Relaxed crystal structures

CdSiP2 (I-42d), relaxed in PBE:
{"group": "I-42d", "cell": {"a": 5.724, "c": 10.581}, "sites": [["Cd", "4a", 0, 0, 0], ["Si", "4b", 0, 0, 0.5], ["P", "8d", 0.2956, 0.25, 0.125]]}

Ba2PCl (R-3m), relaxed in PBE:
{"group": "R-3m", "cell": {"a": 4.655, "c": 22.984}, "sites": [["Ba", "6c", 0, 0, 0.2597], ["P", "3a", 0, 0, 0], ["Cl", "3b", 0, 0, 0.5]]}

KMgP (P4/nmm), relaxed in PBE:
{"group": "P4/nmm", "origin": 2, "cell": {"a": 4.467, "c": 7.634}, "sites": [["K", "2c", 0.25, 0.25, 0.6418], ["Mg", "2a", 0.75, 0.25, 0], ["P", "2c", 0.25, 0.25, 0.1859]]}

K3P (P63/mmc), relaxed in PBE:
{"group": "P6_3/mmc", "cell": {"a": 5.736, "c": 10.139}, "sites": [["K", "2b", 0, 0, 0.25], ["K", "4f", "1/3", "2/3", 0.5784], ["P", "2c", "1/3", "2/3", 0.25]]}

NaCaP (P4/nmm), relaxed in PBE:
{"group": "P4/nmm", "origin": 2, "cell": {"a": 4.987, "c": 6.906}, "sites": [["Na", "2c", 0.25, 0.25, 0.6019], ["Ca", "2a", 0.75, 0.25, 0], ["P", "2c", 0.25, 0.25, 0.2002]]}

NaMgP (P4/nmm), relaxed in PBE:
{"group": "P4/nmm", "origin": 2, "cell": {"a": 4.32, "c": 6.951}, "sites": [["Na", "2c", 0.25, 0.25, 0.6292], ["Mg", "2a", 0.75, 0.25, 0], ["P", "2c", 0.25, 0.25, 0.2113]]}
